Relaxed crystal structures

Er2Tc3Os (P63/mmc), relaxed in r2SCAN:
{"group": "P6_3/mmc", "cell": {"a": 5.231, "c": 8.999}, "sites": [["Er", "4f", "1/3", "2/3", 0.063], ["Tc", "6h", 0.8287, 0.6574, 0.25], ["Os", "2a", 0, 0, 0]]}

Dy2OsGa3 (P63/mmc), relaxed in r2SCAN:
{"group": "P6_3/mmc", "cell": {"a": 5.418, "c": 8.655}, "sites": [["Dy", "4f", "1/3", "2/3", 0.0515], ["Os", "2a", 0, 0, 0], ["Ga", "6h", 0.8353, 0.6706, 0.25]]}

Er2RuIr3 (P63/mmc), relaxed in r2SCAN:
{"group": "P6_3/mmc", "cell": {"a": 5.3, "c": 8.591}, "sites": [["Er", "4f", "1/3", "2/3", 0.0659], ["Ru", "2a", 0, 0, 0], ["Ir", "6h", 0.8307, 0.6614, 0.25]]}

Pm2RuGa3 (P63/mmc), relaxed in r2SCAN:
{"group": "P6_3/mmc", "cell": {"a": 5.559, "c": 8.734}, "sites": [["Pm", "4f", "1/3", "2/3", 0.0497], ["Ru", "2a", 0, 0, 0], ["Ga", "6h", 0.839, 0.678, 0.25]]}

Mg2RuGa3 (P63/mmc), relaxed in r2SCAN:
{"group": "P6_3/mmc", "cell": {"a": 5.208, "c": 8.437}, "sites": [["Mg", "4f", "1/3", "2/3", 0.045], ["Ru", "2a", 0, 0, 0], ["Ga", "6h", 0.8344, 0.6688, 0.25]]}

Dy2IrGa3 (P63/mmc), relaxed in r2SCAN:
{"group": "P6_3/mmc", "cell": {"a": 5.456, "c": 8.564}, "sites": [["Dy", "4f", "1/3", "2/3", 0.0501], ["Ir", "2a", 0, 0, 0], ["Ga", "6h", 0.8344, 0.6688, 0.25]]}
